Relaxed crystal structures

La7Co2In3 (Cmmm), relaxed in r2SCAN:
{"group": "Cmmm", "cell": {"a": 5.146, "b": 26.375, "c": 5.284}, "sites": [["La", "2a", 0, 0, 0], ["La", "4i", 0, 0.2083, 0], ["La", "4i", 0, 0.3974, 0], ["La", "4j", 0, 0.0969, 0.5], ["Co", "4i", 0, 0.1022, 0], ["In", "2c", 0.5, 0, 0.5], ["In", "4j", 0, 0.2938, 0.5]]}

Na3Ba7Ir2 (Cmmm), relaxed in r2SCAN:
{"group": "Cmmm", "cell": {"a": 6.2, "b": 30.638, "c": 6.183}, "sites": [["Na", "2a", 0, 0, 0], ["Na", "4i", 0, 0.2058, 0], ["Ba", "2c", 0.5, 0, 0.5], ["Ba", "4i", 0, 0.4008, 0], ["Ba", "4j", 0, 0.1001, 0.5], ["Ba", "4j", 0, 0.304, 0.5], ["Ir", "4j", 0, 0.3967, 0.5]]}

Na3Ba7Pt2 (Cmmm), relaxed in r2SCAN:
{"group": "Cmmm", "cell": {"a": 6.277, "b": 31.011, "c": 6.268}, "sites": [["Na", "2a", 0, 0, 0], ["Na", "4i", 0, 0.2047, 0], ["Ba", "2c", 0.5, 0, 0.5], ["Ba", "4i", 0, 0.3993, 0], ["Ba", "4j", 0, 0.1025, 0.5], ["Ba", "4j", 0, 0.2997, 0.5], ["Pt", "4j", 0, 0.3982, 0.5]]}

Cs3K7Au2 (Cmmm), relaxed in r2SCAN:
{"group": "Cmmm", "cell": {"a": 6.804, "b": 36.318, "c": 6.727}, "sites": [["Cs", "2a", 0, 0, 0], ["Cs", "4i", 0, 0.2005, 0], ["K", "2c", 0.5, 0, 0.5], ["K", "4i", 0, 0.4032, 0], ["K", "4j", 0, 0.096, 0.5], ["K", "4j", 0, 0.3177, 0.5], ["Au", "4j", 0, 0.4089, 0.5]]}

Th3Rh7Be2 (Cmmm), relaxed in r2SCAN:
{"group": "Cmmm", "cell": {"a": 4.287, "b": 22.07, "c": 4.273}, "sites": [["Th", "2a", 0, 0, 0], ["Th", "4i", 0, 0.1844, 0], ["Rh", "2c", 0.5, 0, 0.5], ["Rh", "4i", 0, 0.4045, 0], ["Rh", "4j", 0, 0.0959, 0.5], ["Rh", "4j", 0, 0.2964, 0.5], ["Be", "4j", 0, 0.3963, 0.5]]}
